Relaxed point defects in Mg2GeO4 (Pnma)

Each is one defect in a periodic cell, named by the atoms that it adds and removes. Nearby atoms may have rearranged, and its site needn't be the most stable one. Unless it was free, the lattice is the bulk crystal's, which may come from another functional.

Ti in place of one Mg atom (Ge16Mg31O64Ti, charge -1, atomic moments summing to 0.9 μB), relaxed in HSE06:
112
Lattice="0 -6.0233 -9.8262 0 6.0233 -9.8262 10.2929 -6.0233 0" pbc="T T T"
Ge 1.099 -1.227 -17.397
Mg 5.134 -3.014 -17.204
Ge 9.338 -4.532 -16.876
O 6.081 -1.534 -16.142
O 8.602 -5.896 -16.019
O 8.614 -3.145 -16.034
O 0.646 1.514 -16.042
O 5.779 -4.528 -15.881
O 3.451 -3.148 -15.899
O 3.425 0.082 -15.881
O 0.868 -1.6 -15.645
Ge 4.178 -4.538 -15.066
Mg 2.775 -1.571 -14.754
Mg 10.274 -6.074 -14.694
Mg 7.457 -4.539 -14.694
Mg 10.289 -3.022 -14.716
Ge 6.082 -1.568 -14.391
O 9.351 -4.529 -13.683
O 6.855 -6.177 -13.591
O 6.822 -2.942 -13.558
O 4.483 -1.549 -13.585
O 1.694 -2.915 -13.411
O 1.672 -0.132 -13.388
O 9.648 -7.567 -13.34
O 4.212 -4.528 -13.332
Ge 0.97 -1.54 -12.564
Mg 2.307 -4.559 -12.355
Mg 5.186 -6.026 -12.285
Mg 5.12 -0.039 -12.278
Mg 2.29 1.496 -12.295
Mg 7.974 -7.528 -12.217
Mg 5.08 -3.09 -12.168
Mg 7.964 -1.513 -12.228
Ge 9.315 -4.49 -11.93
O 6.122 -7.567 -11.259
O 3.527 -6.105 -11.232
O 0.578 -4.47 -11.237
O 6.064 -1.541 -11.243
O 8.555 -9.159 -11.1
O 8.582 -5.886 -11.111
O 8.568 -3.116 -11.104
O 8.579 0.121 -11.121
O 0.618 1.537 -11.114
O 3.353 -3.249 -10.957
O 3.447 0.068 -10.963
O 5.761 1.472 -10.954
O 3.441 2.836 -10.986
O 0.941 4.528 -10.857
O 5.624 -4.59 -10.848
O 0.94 -1.501 -10.817
Ge 3.875 -4.744 -10.088
Ge 4.167 1.461 -10.134
Mg 2.844 -7.556 -9.932
Mg 0.111 -5.956 -9.853
Mg 2.837 -1.577 -9.854
Mg 10.284 -5.999 -9.807
Mg 7.373 -4.523 -9.795
Mg 0.007 -3.009 -9.822
Mg 7.457 1.489 -9.783
Mg 0.014 3.095 -9.717
Ge 6.134 -7.535 -9.518
Ge 6.12 -1.525 -9.499
O 2.21 -5.436 -9.299
O 9.373 -10.525 -8.793
O 9.338 -4.491 -8.789
O 6.828 -8.933 -8.663
O 4.531 -7.51 -8.715
O 6.878 -2.882 -8.654
O 4.519 -1.523 -8.688
O 6.826 -0.119 -8.672
O 6.885 -6.182 -8.647
O 9.665 -7.514 -8.485
O 1.68 -2.884 -8.455
O 9.746 -1.383 -8.483
O 1.685 -0.092 -8.503
O 1.714 3.29 -8.486
O 4.187 1.502 -8.392
O 4.297 -4.536 -8.346
Ge 0.965 -1.471 -7.657
Ti 2.298 -4.747 -7.52
Mg 5.216 -6.027 -7.358
Mg 5.164 -3.031 -7.374
Mg 8.043 -1.501 -7.357
Mg 5.137 -0.015 -7.368
Mg 2.272 1.612 -7.42
Mg 7.982 -7.548 -7.323
Ge 9.299 -4.516 -7.048
O 6.108 -1.521 -6.352
O 8.575 -5.914 -6.214
O 8.559 -3.145 -6.208
O 0.602 1.475 -6.233
O 3.414 -3.167 -6.076
O 3.46 0.094 -6.069
O 5.756 -4.537 -6.007
O 0.927 -1.51 -5.917
Ge 4.147 -4.534 -5.223
Mg 10.265 -6.038 -4.91
Mg 7.437 -4.556 -4.869
Mg 10.251 -3.043 -4.889
Mg 2.831 -1.511 -4.949
Ge 6.135 -1.544 -4.608
O 9.292 -4.542 -3.897
O 6.84 -2.93 -3.753
O 4.534 -1.551 -3.817
O 6.811 -6.189 -3.747
O 9.653 -7.547 -3.571
O 1.691 -2.898 -3.598
O 1.662 -0.126 -3.649
O 4.177 -4.548 -3.478
Ge 0.97 -1.502 -2.771
Mg 5.134 -3.028 -2.455
Ge 9.259 -4.508 -2.153
